Relaxed point defects in Cu2CdGeSe4 (I-42m)

Each is one defect in a periodic cell, named by the atoms that it adds and removes. Nearby atoms may have rearranged, and its site needn't be the most stable one. Unless it was free, the lattice is the bulk crystal's, which may come from another functional.

One Se vacancy (Cd6Cu12Ge6Se23, charge -2), relaxed in r2SCAN+rVV10:
47
Lattice="2.8747 -8.624 -5.5069 2.8747 8.624 -5.5069 8.624 -2.8747 5.5069" pbc="T T T"
Cu 5.642 -2.761 -8.481
Cu 8.568 -0.185 -8.181
Cu 5.561 2.813 -8.172
Se 4.46 -4.367 -7.161
Se 7.012 -1.443 -6.945
Se 4.3 1.237 -6.938
Ge 5.49 -5.92 -5.483
Cd 8.651 -2.971 -5.487
Ge 5.721 -0.046 -5.481
Cd 3.64 -7.866 -4.259
Se 12.963 -4.212 -4.323
Se 7.033 -4.482 -4.111
Se 4.415 4.452 -4.05
Se 4.366 -1.377 -4.019
Se 10.169 -1.337 -4.038
Se 7.069 1.315 -4.025
Cu 8.575 -5.796 -2.862
Cu 11.512 -3.015 -2.887
Cu 5.763 -2.933 -2.83
Cu 8.623 -0.016 -2.757
Cu 5.737 2.907 -2.799
Cu 2.845 -0.049 -2.727
Se 7.248 -7.355 -1.574
Se 4.178 -4.272 -1.576
Se 9.925 -4.26 -1.568
Se 4.181 1.582 -1.562
Se 7.328 4.209 -1.565
Se 7.272 -1.585 -1.521
Se 9.968 1.546 -1.529
Se 10.106 -10.024 -1.331
Se 1.465 -1.413 -1.335
Ge 8.649 -8.679 -0.071
Cd 5.746 -5.784 -0.051
Cd 11.542 -5.807 -0.133
Ge 2.838 -2.861 -0.089
Cd 5.687 0.035 -0.104
Ge 8.633 -2.903 -0.04
Cd 11.437 0.006 0.039
Ge 8.659 2.913 0
Se 9.973 -7.299 1.449
Se 7.27 1.504 1.421
Se 7.279 -4.215 1.46
Se 9.907 -1.574 1.507
Se 4.198 -1.546 1.456
Cu 8.707 -5.682 2.791
Cu 5.834 -2.773 2.799
Cu 8.563 0.005 2.776

One Se vacancy (Cd6Cu12Ge6Se23, charge -1, atomic moments summing to 0.7 μB), relaxed in r2SCAN+rVV10:
47
Lattice="2.8747 -8.624 -5.5069 2.8747 8.624 -5.5069 8.624 -2.8747 5.5069" pbc="T T T"
Cu 5.638 -2.845 -8.416
Cu 8.605 -0.181 -8.184
Cu 5.557 2.837 -8.19
Se 4.438 -4.441 -7.103
Se 6.994 -1.398 -7.004
Se 4.323 1.239 -6.995
Ge 5.529 -5.942 -5.476
Cd 8.619 -2.95 -5.524
Ge 5.718 -0.026 -5.487
Cd 3.644 -7.856 -4.401
Se 12.936 -4.271 -4.213
Se 7.008 -4.49 -4.119
Se 10.152 -1.332 -4.054
Se 4.373 -1.365 -4.023
Se 7.071 1.317 -4.019
Se 4.416 4.429 -4.043
Cu 8.573 -5.781 -2.876
Cu 11.458 -2.994 -2.87
Cu 5.753 -2.937 -2.831
Cu 8.626 -0.013 -2.755
Cu 5.75 2.897 -2.78
Cu 2.837 -0.063 -2.715
Se 7.261 -7.335 -1.57
Se 4.169 -4.266 -1.574
Se 9.907 -4.26 -1.554
Se 4.173 1.57 -1.553
Se 7.333 4.217 -1.554
Se 7.272 -1.587 -1.531
Se 9.97 1.557 -1.531
Se 10.109 -10.032 -1.317
Se 1.453 -1.409 -1.307
Ge 8.645 -8.676 -0.07
Cd 11.535 -5.792 -0.119
Ge 2.836 -2.863 -0.072
Cd 5.729 0.045 -0.094
Cd 5.748 -5.77 -0.038
Ge 8.624 -2.898 -0.035
Cd 11.445 0 0.017
Ge 8.677 2.924 -0.022
Se 9.958 -7.284 1.444
Se 4.216 -1.541 1.45
Se 7.31 1.543 1.427
Se 7.282 -4.21 1.467
Se 9.929 -1.581 1.493
Cu 8.709 -5.673 2.795
Cu 5.84 -2.774 2.8
Cu 8.558 -0.025 2.76

One Cu vacancy (Cd6Cu11Ge6Se24, charge -1), relaxed in r2SCAN+rVV10:
47
Lattice="2.8747 -8.624 -5.5069 2.8747 8.624 -5.5069 8.624 -2.8747 5.5069" pbc="T T T"
Cu 5.748 -2.865 -8.277
Se 4.562 1.355 -7.062
Se 4.435 -4.424 -6.993
Se 7.086 -1.335 -6.997
Cd 2.95 2.815 -5.586
Ge 5.749 -5.776 -5.488
Cd 8.64 -2.878 -5.523
Ge 5.717 -0.016 -5.523
Cd 2.921 -8.546 -5.425
Se 7.092 -4.411 -4.021
Se 12.818 -4.398 -4.004
Se 4.425 -1.355 -4.001
Se 10.177 -1.343 -4.014
Se 7.078 1.318 -4.032
Se 4.418 4.43 -4.038
Se 4.371 -6.925 -3.944
Cu 5.681 -8.566 -2.825
Cu 8.622 -5.752 -2.752
Cu 2.875 -0.011 -2.754
Cu 8.625 -0.003 -2.763
Cu 5.759 2.881 -2.776
Cu 5.712 -2.947 -2.685
Cu 11.543 -2.828 -2.661
Se 4.053 -4.24 -1.564
Se 9.938 -9.952 -1.471
Se 7.27 -7.297 -1.499
Se 9.98 -4.221 -1.468
Se 7.295 -1.574 -1.502
Se 1.499 -1.516 -1.471
Se 4.216 1.544 -1.493
Se 9.969 1.539 -1.5
Se 7.316 4.189 -1.503
Cd 5.67 -5.694 -0.08
Ge 8.619 -8.585 0.021
Ge 2.884 -2.867 -0.037
Ge 8.633 -2.887 0
Cd 5.757 -0.011 0.001
Ge 8.651 2.868 -0.002
Cd 11.456 -5.828 0.078
Se 7.28 -4.217 1.47
Se 4.178 -1.528 1.499
Se 9.975 -1.539 1.473
Se 7.307 1.544 1.493
Se 9.986 -7.421 1.57
Cu 8.667 -5.784 2.676
Cu 5.747 -2.859 2.732
Cu 8.636 -0.019 2.765

One Cd vacancy (Cd5Cu12Ge6Se24, charge -2), relaxed in r2SCAN+rVV10:
47
Lattice="2.8747 -8.624 -5.5069 2.8747 8.624 -5.5069 8.624 -2.8747 5.5069" pbc="T T T"
Cu 5.669 -2.816 -8.346
Se 4.454 -4.417 -7.015
Se 7.073 -1.328 -7.031
Se 4.421 1.32 -7.031
Ge 5.704 -5.797 -5.465
Cd 2.88 -2.906 -5.505
Cd 8.65 -2.868 -5.548
Ge 5.747 -0.008 -5.53
Cd 2.883 2.871 -5.513
Se 4.295 -7.197 -4.223
Se 12.947 -4.3 -4.207
Se 7.095 -4.41 -4.042
Se 4.405 -1.311 -3.999
Se 10.179 -1.321 -4.037
Se 7.079 1.329 -4.025
Se 4.422 4.437 -4.029
Cu 2.933 -5.801 -2.869
Cu 5.689 -8.549 -2.846
Cu 8.632 -5.755 -2.765
Cu 5.755 -2.879 -2.76
Cu 11.556 -2.947 -2.846
Cu 8.633 0.002 -2.769
Cu 5.75 2.888 -2.762
Cu 2.821 -0.059 -2.666
Se 7.278 -7.309 -1.517
Se 4.192 -4.235 -1.522
Se 9.974 -4.196 -1.505
Se 7.304 -1.547 -1.478
Se 4.207 1.555 -1.484
Se 9.948 1.553 -1.486
Se 7.327 4.179 -1.499
Se 10.061 -10.076 -1.296
Se 1.448 -1.438 -1.305
Ge 8.672 -8.662 -0.063
Ge 2.844 -2.841 -0.061
Cd 5.772 -5.735 -0.011
Ge 8.644 -2.881 0.017
Cd 5.731 -0.004 0.033
Ge 8.675 2.907 0.063
Se 9.923 -7.284 1.505
Se 7.302 -4.194 1.516
Se 4.195 -1.568 1.513
Se 9.958 -1.539 1.524
Se 7.318 1.517 1.517
Cu 8.698 -5.693 2.84
Cu 5.796 -2.795 2.82
Cu 8.565 -0.06 2.871

One Ge vacancy (Cd6Cu12Ge5Se24, charge -4), loosely relaxed in r2SCAN+rVV10:
47
Lattice="2.8747 -8.624 -5.5069 2.8747 8.624 -5.5069 8.624 -2.8747 5.5069" pbc="T T T"
Cd 5.75 -0.006 -10.883
Cu 5.84 -2.83 -8.196
Cu 8.574 -0.1 -8.203
Cu 5.604 2.857 -8.189
Se 4.413 -4.404 -6.989
Se 6.972 -1.226 -6.927
Se 4.529 1.204 -6.932
Cd 8.51 -2.762 -5.681
Cd 3.025 2.761 -5.665
Ge 5.744 -5.755 -5.503
Ge 11.469 0.02 -5.503
Ge 5.758 5.708 -5.501
Cd 3.001 -2.735 -5.374
Cd 8.482 2.741 -5.353
Se 10.131 -1.32 -4.054
Se 4.523 -1.216 -4.075
Se 6.953 1.189 -4.102
Se 7.088 -4.397 -4.033
Se 4.418 4.404 -4.014
Se 4.422 -7.036 -3.941
Se 12.801 -4.428 -3.915
Cu 8.617 -5.735 -2.76
Cu 5.661 -2.83 -2.817
Cu 2.914 -0.085 -2.809
Cu 8.563 0.079 -2.826
Cu 5.85 2.814 -2.84
Cu 11.527 -2.745 -2.71
Cu 11.492 2.863 -2.732
Se 7.316 -1.579 -1.551
Se 9.972 -9.965 -1.456
Se 7.28 -7.289 -1.51
Se 4.21 -4.231 -1.486
Se 9.972 -4.195 -1.497
Se 9.956 1.51 -1.455
Se 4.183 1.569 -1.541
Se 7.289 4.199 -1.472
Se 1.521 -1.534 -1.436
Cd 5.759 -0.001 -0.118
Ge 8.637 -2.871 -0.009
Ge 8.661 2.897 0.006
Se 9.959 -7.251 1.441
Se 7.286 -4.228 1.468
Se 4.238 -1.525 1.451
Se 9.977 -1.538 1.485
Se 7.28 1.536 1.459
Cu 8.642 -0.003 2.744
Cu 5.754 -2.879 2.752

One Ge vacancy (Cd6Cu12Ge5Se24, charge -2, atomic moments summing to 1.6 μB), relaxed in r2SCAN+rVV10:
47
Lattice="2.8747 -8.624 -5.5069 2.8747 8.624 -5.5069 8.624 -2.8747 5.5069" pbc="T T T"
Cd 5.744 -0.005 -10.92
Cu 5.834 -2.857 -8.221
Cu 8.589 -0.077 -8.214
Cu 5.64 2.867 -8.188
Se 4.413 -4.414 -6.992
Se 6.98 -1.248 -6.972
Se 4.512 1.223 -6.964
Cd 8.516 -2.758 -5.623
Cd 3.001 2.768 -5.614
Ge 5.754 -5.753 -5.515
Ge 11.484 0.009 -5.501
Ge 5.755 5.739 -5.503
Cd 2.974 -2.768 -5.389
Cd 8.51 2.764 -5.342
Se 4.511 -1.229 -4.089
Se 6.945 1.198 -4.127
Se 4.424 -7.041 -3.964
Se 7.078 -4.4 -4.023
Se 12.8 -4.441 -3.96
Se 10.137 -1.31 -4.023
Se 4.449 4.399 -4.002
Cu 8.606 -5.741 -2.764
Cu 5.651 -2.839 -2.828
Cu 2.915 -0.081 -2.815
Cu 8.561 0.101 -2.841
Cu 5.89 2.821 -2.823
Cu 8.629 5.737 -2.753
Cu 11.518 -2.773 -2.705
Cu 11.485 2.863 -2.736
Se 9.965 -9.963 -1.464
Se 7.281 -7.283 -1.478
Se 4.214 -4.211 -1.476
Se 9.962 -4.208 -1.492
Se 7.311 -1.562 -1.548
Se 1.532 -1.533 -1.463
Se 9.96 1.516 -1.459
Se 4.2 1.568 -1.55
Se 7.286 4.22 -1.452
Cd 5.753 0.002 -0.092
Ge 8.631 -2.869 -0.016
Ge 8.636 2.875 0.008
Se 9.959 -7.269 1.475
Se 7.294 -4.211 1.476
Se 4.23 -1.527 1.478
Se 9.97 -1.545 1.485
Se 7.274 1.53 1.472
Cu 8.638 -0.007 2.745

One Ge vacancy (Cd6Cu12Ge5Se24, charge -3, atomic moments summing to 0.8 μB), loosely relaxed in r2SCAN+rVV10:
47
Lattice="2.8747 -8.624 -5.5069 2.8747 8.624 -5.5069 8.624 -2.8747 5.5069" pbc="T T T"
Cd 5.748 -0.002 -10.892
Cu 5.842 -2.846 -8.232
Cu 8.588 -0.068 -8.224
Cu 5.622 2.867 -8.195
Se 4.415 -4.399 -6.991
Se 6.977 -1.227 -6.988
Se 4.529 1.21 -6.972
Cd 8.494 -2.746 -5.636
Cd 3.02 2.74 -5.624
Ge 5.757 -5.748 -5.522
Ge 11.476 0.017 -5.5
Ge 5.753 5.72 -5.494
Cd 2.996 -2.747 -5.363
Cd 8.502 2.762 -5.35
Se 4.528 -1.198 -4.112
Se 6.969 1.195 -4.116
Se 4.429 -7.021 -3.968
Se 7.075 -4.39 -4.027
Se 10.129 -1.314 -4.031
Se 4.441 4.381 -4.001
Se 12.789 -4.443 -3.947
Cu 8.614 -5.73 -2.768
Cu 5.622 -2.826 -2.833
Cu 2.914 -0.108 -2.813
Cu 8.559 0.085 -2.812
Cu 5.892 2.81 -2.818
Cu 11.518 -2.763 -2.709
Cu 11.487 2.859 -2.724
Se 7.3 -1.586 -1.555
Se 4.188 1.56 -1.553
Se 9.969 -9.964 -1.456
Se 7.288 -7.279 -1.494
Se 4.208 -4.222 -1.471
Se 9.967 -4.206 -1.487
Se 1.519 -1.537 -1.434
Se 9.964 1.501 -1.444
Se 7.283 4.22 -1.449
Cd 5.751 -0.007 -0.111
Ge 8.631 -2.868 -0.011
Ge 8.64 2.876 0.005
Se 9.956 -7.255 1.46
Se 7.296 -4.221 1.479
Se 4.234 -1.527 1.47
Se 9.974 -1.547 1.493
Se 7.272 1.527 1.465
Cu 8.642 -0.003 2.749
Cu 5.758 -2.885 2.754

One Ge vacancy (Cd6Cu12Ge5Se24, charge -1, atomic moments summing to 0.8 μB), relaxed in r2SCAN+rVV10:
47
Lattice="2.8747 -8.624 -5.5069 2.8747 8.624 -5.5069 8.624 -2.8747 5.5069" pbc="T T T"
Cd 5.743 -0.002 -10.929
Cu 5.835 -2.861 -8.234
Cu 8.568 -0.077 -8.22
Cu 5.654 2.861 -8.191
Se 4.417 -4.411 -6.995
Se 6.959 -1.243 -6.983
Se 4.521 1.214 -6.983
Cd 8.512 -2.745 -5.612
Cd 3.005 2.758 -5.604
Ge 5.758 -5.75 -5.525
Ge 11.489 0.013 -5.5
Ge 5.759 5.747 -5.497
Cd 2.975 -2.775 -5.396
Cd 8.519 2.775 -5.355
Se 4.513 -1.217 -4.114
Se 6.96 1.206 -4.122
Se 4.429 -7.036 -3.979
Se 7.079 -4.396 -4.028
Se 12.802 -4.447 -3.974
Se 10.135 -1.301 -4.007
Se 4.458 4.391 -3.999
Cu 5.633 -2.841 -2.85
Cu 8.6 -5.742 -2.763
Cu 2.915 -0.088 -2.818
Cu 8.558 0.101 -2.816
Cu 5.899 2.822 -2.815
Cu 8.627 5.733 -2.751
Cu 11.52 -2.786 -2.711
Cu 11.485 2.858 -2.732
Se 4.205 1.565 -1.553
Se 9.964 -9.962 -1.463
Se 7.275 -7.287 -1.478
Se 4.215 -4.205 -1.476
Se 9.961 -4.212 -1.491
Se 7.296 -1.568 -1.546
Se 1.536 -1.533 -1.463
Se 9.965 1.516 -1.452
Se 7.283 4.225 -1.444
Cd 5.748 0 -0.083
Ge 8.628 -2.871 -0.015
Ge 8.625 2.868 0.015
Se 9.966 -7.269 1.489
Se 7.298 -4.209 1.488
Se 4.229 -1.523 1.494
Se 9.971 -1.543 1.488
Se 7.27 1.526 1.479
Cu 8.638 -0.005 2.752

One interstitial Se atom (Cd6Cu12Ge6Se25, charge -2), loosely relaxed in r2SCAN+rVV10:
49
Lattice="2.8747 -8.624 -5.5069 2.8747 8.624 -5.5069 8.624 -2.8747 5.5069" pbc="T T T"
Cu 8.715 -0.064 -8.202
Cu 5.859 -2.805 -8.019
Se 4.499 -4.504 -6.98
Se 4.513 1.408 -6.851
Se 7.275 -1.373 -6.788
Ge 5.826 -0.017 -5.462
Ge 5.804 -5.763 -5.443
Cd 8.838 -3.083 -5.424
Ge 11.571 -0.069 -5.442
Cd 8.504 2.973 -5.224
Se 4.384 -1.328 -4.06
Se 4.338 4.533 -4.052
Se 10.312 -1.449 -3.962
Se 4.527 -7.11 -3.944
Se 11.401 -6.122 -3.921
Se 7.109 -4.419 -3.948
Se 7.012 1.293 -3.86
Se 13.156 -4.232 -3.82
Se 9.305 -7.575 -3.524
Cu 8.776 -0.033 -2.852
Cu 5.713 -2.858 -2.811
Cu 2.899 0.094 -2.832
Cu 5.721 3.079 -2.819
Cu 2.974 -5.776 -2.715
Cu 11.681 -2.854 -2.607
Cu 8.274 -5.758 -2.375
Se 10.14 1.596 -1.749
Se 9.965 -4.248 -1.553
Se 7.385 -1.601 -1.63
Se 1.656 -1.497 -1.556
Se 4.174 1.664 -1.59
Se 7.409 4.273 -1.644
Se 10.079 -9.994 -1.397
Se 4.256 -4.194 -1.441
Se 7.074 -7.359 -1.103
Ge 7.944 2.025 -0.697
Cd 5.806 0.049 -0.317
Cd 11.557 -5.787 -0.12
Ge 8.677 -2.874 -0.081
Ge 2.885 -2.845 0.005
Cd 0.136 -0.036 0.014
Cd 11.419 0.138 -0.047
Se 4.267 -1.487 1.383
Se 9.948 -1.484 1.416
Se 10.102 -7.326 1.466
Se 7.388 -4.121 1.491
Cu 8.829 -5.667 2.578
Cu 8.572 0.058 2.586
Cu 5.844 -2.722 2.686

One interstitial Se atom (Cd6Cu12Ge6Se25, charge -1, atomic moments summing to 0.8 μB), loosely relaxed in r2SCAN+rVV10:
49
Lattice="2.8747 -8.624 -5.5069 2.8747 8.624 -5.5069 8.624 -2.8747 5.5069" pbc="T T T"
Cu 5.885 -2.79 -8.094
Se 4.521 -4.435 -6.948
Se 4.529 1.379 -6.873
Se 7.275 -1.369 -6.824
Ge 5.805 -5.779 -5.452
Cd 8.822 -3.086 -5.468
Ge 5.828 -0.041 -5.469
Ge 11.551 -0.036 -5.446
Cd 8.486 2.987 -5.221
Se 4.357 4.514 -4.073
Se 4.512 -7.11 -3.959
Se 7.124 -4.442 -3.959
Se 10.324 -1.473 -4.006
Se 4.409 -1.339 -4.034
Se 11.348 -6.078 -3.917
Se 13.125 -4.247 -3.865
Se 7.026 1.272 -3.881
Se 9.353 -7.583 -3.465
Cu 8.788 -0.069 -2.883
Cu 5.754 -2.872 -2.778
Cu 2.907 0.091 -2.835
Cu 5.741 3.053 -2.832
Cu 5.844 -8.672 -2.71
Cu 2.971 -5.776 -2.719
Cu 11.673 -2.866 -2.616
Cu 8.308 -5.74 -2.358
Se 10.128 1.556 -1.736
Se 7.425 4.25 -1.654
Se 7.395 -1.587 -1.612
Se 1.653 -1.5 -1.568
Se 4.184 1.665 -1.593
Se 4.254 -4.197 -1.452
Se 9.96 -4.209 -1.504
Se 10.036 -9.999 -1.412
Se 7.059 -7.339 -1.117
Ge 7.938 2.002 -0.732
Cd 5.805 0.051 -0.298
Cd 11.529 -5.763 -0.062
Cd 11.448 0.087 -0.06
Ge 2.886 -2.845 -0.017
Ge 8.66 -2.84 -0.037
Cd 0.139 -0.031 -0.015
Se 4.252 -1.482 1.369
Se 10.08 -7.33 1.485
Se 7.383 -4.127 1.506
Se 9.933 -1.453 1.46
Cu 8.804 -5.678 2.61
Cu 5.821 -2.73 2.657
Cu 8.585 0.132 2.732

One interstitial Cd atom (Cd7Cu12Ge6Se24, charge +2), relaxed in r2SCAN+rVV10:
49
Lattice="2.8747 -8.624 -5.5069 2.8747 8.624 -5.5069 8.624 -2.8747 5.5069" pbc="T T T"
Cu 5.737 -2.819 -8.229
Cu 5.786 2.845 -8.23
Se 4.439 -4.418 -7.034
Se 7.089 -1.306 -6.992
Se 4.461 1.295 -7.004
Cd 2.904 -8.555 -5.499
Ge 5.741 -5.732 -5.513
Cd 2.907 -2.929 -5.505
Cd 8.636 -2.808 -5.493
Ge 5.773 -0.015 -5.487
Cd 8.607 2.818 -5.49
Cd 3.104 2.886 -5.487
Se 4.465 -7.059 -3.996
Se 10.099 -6.926 -3.999
Se 7.09 -4.4 -4.05
Se 12.871 -4.334 -3.968
Se 4.398 -1.319 -4.027
Se 10.188 -1.3 -3.99
Se 7.068 1.316 -3.963
Se 4.44 4.515 -3.969
Cu 5.618 -2.97 -2.869
Cu 5.762 -8.635 -2.762
Cu 5.798 2.95 -2.81
Cu 11.494 -2.843 -2.742
Cu 8.621 -0.006 -2.724
Cu 8.46 -5.683 -2.612
Cu 3.009 -0.052 -2.591
Se 9.964 -9.942 -1.504
Se 7.275 -7.34 -1.462
Se 10.005 -4.258 -1.518
Se 4.206 -4.237 -1.455
Se 7.227 -1.699 -1.511
Se 1.559 -1.527 -1.45
Se 4.23 1.654 -1.54
Se 10.034 1.678 -1.501
Se 7.286 4.283 -1.52
Ge 8.653 -8.62 0.011
Ge 8.638 -3.071 0.001
Ge 2.907 -2.868 -0.002
Cd 5.548 0.023 -0.022
Cd 8.623 0.004 0.002
Ge 8.646 3.091 0.007
Se 10.013 -7.338 1.511
Se 7.273 -4.263 1.522
Se 10.028 -1.669 1.524
Se 4.214 -1.561 1.525
Cu 8.799 -5.685 2.629
Cu 5.789 -2.862 2.741
Cu 8.63 0.013 2.735

One interstitial Cd atom (Cd7Cu12Ge6Se24, charge +1, atomic moments summing to 0.7 μB), loosely relaxed in r2SCAN+rVV10:
49
Lattice="2.8747 -8.624 -5.5069 2.8747 8.624 -5.5069 8.624 -2.8747 5.5069" pbc="T T T"
Cu 8.63 -0.024 -8.265
Cu 5.741 -2.817 -8.236
Cu 5.788 2.832 -8.236
Se 4.445 -4.387 -7
Se 7.086 -1.312 -6.974
Se 4.438 1.306 -7.021
Cd 2.911 -8.561 -5.532
Ge 5.742 -5.715 -5.502
Cd 8.62 -2.817 -5.453
Ge 5.751 0.004 -5.503
Cd 8.628 2.852 -5.483
Cd 3.092 2.87 -5.44
Se 4.345 -1.291 -4.07
Se 4.463 -7.074 -4.006
Se 10.127 -6.962 -3.998
Se 7.068 -4.397 -4.012
Se 12.889 -4.347 -4.009
Se 10.187 -1.298 -3.975
Se 7.059 1.343 -4.007
Se 4.451 4.522 -3.973
Cu 5.542 -2.954 -2.919
Cu 11.505 -2.873 -2.765
Cu 5.816 2.963 -2.814
Cu 8.607 0.025 -2.739
Cu 8.466 -5.728 -2.635
Cu 3.064 -0.039 -2.528
Se 10.007 -4.298 -1.589
Se 7.096 -1.583 -1.647
Se 9.967 -9.929 -1.506
Se 7.264 -7.346 -1.46
Se 4.196 -4.24 -1.461
Se 1.582 -1.534 -1.461
Se 4.269 1.687 -1.492
Se 10.027 1.65 -1.486
Se 7.281 4.289 -1.482
Ge 8.646 -8.624 0.013
Cd 11.481 -5.77 -0.031
Ge 8.628 -3.037 -0.011
Ge 2.923 -2.859 0.007
Cd 8.626 -0.121 0.001
Cd 5.576 -0.001 -0.039
Ge 8.641 3.044 0.005
Se 10.023 -7.343 1.501
Se 4.233 -1.56 1.541
Se 7.266 -4.316 1.576
Se 10.151 -1.578 1.639
Cu 8.797 -5.726 2.658
Cu 8.661 0.019 2.75
Cu 5.807 -2.875 2.759

One interstitial Ge atom (Cd6Cu12Ge7Se24, charge +2), relaxed in r2SCAN+rVV10:
49
Lattice="2.8747 -8.624 -5.5069 2.8747 8.624 -5.5069 8.624 -2.8747 5.5069" pbc="T T T"
Cd 5.882 -0.085 -10.865
Cu 5.73 -2.887 -8.259
Cu 8.575 0.039 -8.191
Cu 5.71 2.892 -8.219
Se 4.378 -4.389 -6.987
Se 7.041 -1.336 -7.004
Se 4.4 1.328 -6.99
Ge 5.708 -5.715 -5.503
Cd 2.859 -2.871 -5.462
Cd 8.592 -2.835 -5.496
Ge 5.736 0.003 -5.516
Cd 8.565 2.878 -5.51
Ge 5.739 5.726 -5.529
Ge 11.418 0.083 -5.41
Se 4.419 -7.017 -3.96
Se 7.077 -4.422 -4.025
Se 12.827 -4.432 -3.992
Se 4.432 -1.331 -4.015
Se 10.147 -1.326 -3.978
Se 7.076 1.309 -4.012
Se 4.413 4.455 -4.018
Cu 8.589 -5.761 -2.76
Cu 5.763 -2.882 -2.769
Cu 11.525 -2.864 -2.777
Cu 2.887 -0.048 -2.77
Cu 8.585 -0.023 -2.752
Cu 5.774 2.892 -2.848
Cu 11.484 2.874 -2.654
Cu 8.509 5.747 -2.663
Se 10.007 -4.261 -1.575
Se 4.087 1.672 -1.634
Se 7.278 -7.279 -1.477
Se 4.207 -4.19 -1.504
Se 7.306 -1.58 -1.527
Se 1.556 -1.537 -1.483
Se 9.91 1.536 -1.502
Se 7.223 4.183 -1.476
Se 9.945 -10.002 -1.25
Cd 5.588 0.185 -0.237
Ge 8.709 -2.962 -0.104
Cd 11.512 0.049 -0.028
Ge 8.655 2.913 -0.025
Se 7.261 1.585 1.442
Se 7.329 -4.229 1.501
Se 10 -1.597 1.46
Se 4.122 -1.465 1.473
Se 9.928 -7.259 1.553
Ge 7.044 -1.37 1.563
Cu 8.617 -0.009 2.821

One interstitial Ge atom (Cd6Cu12Ge7Se24, charge +1, atomic moments summing to 0.7 μB), loosely relaxed in r2SCAN+rVV10:
49
Lattice="2.8747 -8.624 -5.5069 2.8747 8.624 -5.5069 8.624 -2.8747 5.5069" pbc="T T T"
Cd 5.891 -0.093 -10.87
Cu 5.723 -2.889 -8.254
Cu 5.727 2.867 -8.257
Cu 8.608 -0.015 -8.215
Se 4.364 -4.368 -6.952
Se 7.048 -1.345 -6.995
Se 4.405 1.316 -7.022
Cd 8.543 2.84 -5.557
Cd 2.909 2.907 -5.55
Ge 5.712 -5.702 -5.49
Cd 8.585 -2.848 -5.476
Ge 5.714 -0.006 -5.524
Ge 5.716 5.722 -5.513
Ge 11.441 0.056 -5.437
Se 4.452 -7.045 -3.963
Se 7.072 -4.425 -3.999
Se 12.828 -4.394 -3.965
Se 4.401 -1.347 -4.04
Se 10.148 -1.317 -3.984
Se 7.015 1.341 -4.031
Se 4.382 4.437 -4.017
Cu 5.728 -2.884 -2.772
Cu 8.58 0.035 -2.823
Cu 5.768 2.937 -2.803
Cu 8.617 -5.754 -2.743
Cu 11.467 -2.88 -2.735
Cu 2.943 -0.049 -2.71
Cu 8.605 5.678 -2.747
Cu 11.494 2.821 -2.645
Se 7.264 -1.512 -1.637
Se 4.123 1.683 -1.575
Se 7.294 -7.305 -1.498
Se 4.172 -4.194 -1.517
Se 9.872 -4.154 -1.488
Se 1.551 -1.55 -1.5
Se 9.898 1.521 -1.477
Se 7.248 4.226 -1.468
Se 9.976 -10.016 -1.28
Cd 5.653 0.173 -0.238
Cd 11.397 -5.695 0.004
Ge 8.559 -2.825 0.036
Ge 8.666 2.941 -0.008
Se 4.156 -1.501 1.446
Se 9.941 -7.285 1.535
Se 7.261 -4.399 1.518
Se 10.134 -1.555 1.505
Ge 7.061 -1.334 1.546
Se 7.306 1.611 1.463
Cu 8.707 -0.042 2.784

Se in place of one Cu atom (Cd6Cu11Ge6Se25, charge +3), loosely relaxed in r2SCAN+rVV10:
48
Lattice="2.8747 -8.624 -5.5069 2.8747 8.624 -5.5069 8.624 -2.8747 5.5069" pbc="T T T"
Cu 5.73 -2.921 -8.247
Cu 8.768 -0.127 -8.133
Se 4.416 -4.469 -6.991
Se 7.062 -1.36 -7.019
Se 4.225 1.161 -6.973
Cd 2.961 -2.841 -5.562
Ge 5.817 -5.738 -5.546
Cd 8.639 -2.874 -5.517
Ge 5.794 -0.027 -5.505
Ge 11.491 -0.026 -5.505
Cd 8.656 2.831 -5.456
Ge 5.688 5.8 -5.469
Se 4.633 -7.328 -4.052
Se 12.818 -4.48 -4.004
Se 7.109 -4.446 -4.015
Se 4.414 -1.287 -4.026
Se 10.158 -1.309 -4.007
Se 7.047 1.356 -4.016
Se 4.42 4.408 -4.007
Cu 5.856 -2.795 -2.882
Se 2.954 -5.753 -2.823
Cu 8.634 -5.758 -2.763
Cu 11.397 -2.979 -2.832
Cu 2.867 0.014 -2.771
Cu 8.6 0.021 -2.793
Cu 5.737 2.876 -2.732
Cu 11.358 2.987 -2.667
Cu 8.605 5.767 -2.67
Se 9.978 -9.929 -1.472
Se 7.328 -7.28 -1.466
Se 9.927 -4.237 -1.468
Se 4.374 -4.036 -1.491
Se 1.557 -1.532 -1.524
Se 7.308 -1.526 -1.5
Se 4.204 1.526 -1.514
Se 9.894 1.545 -1.481
Se 7.277 4.19 -1.483
Ge 8.628 -2.86 0.002
Cd 5.773 0.031 -0.01
Cd 11.428 0.054 0.041
Ge 8.575 2.861 0.011
Cd 11.427 5.677 -0.03
Se 9.79 -7.043 1.471
Se 7.238 -4.145 1.49
Se 4.259 -1.569 1.473
Se 9.947 -1.55 1.505
Se 7.293 1.534 1.516
Cu 8.635 -0.006 2.736
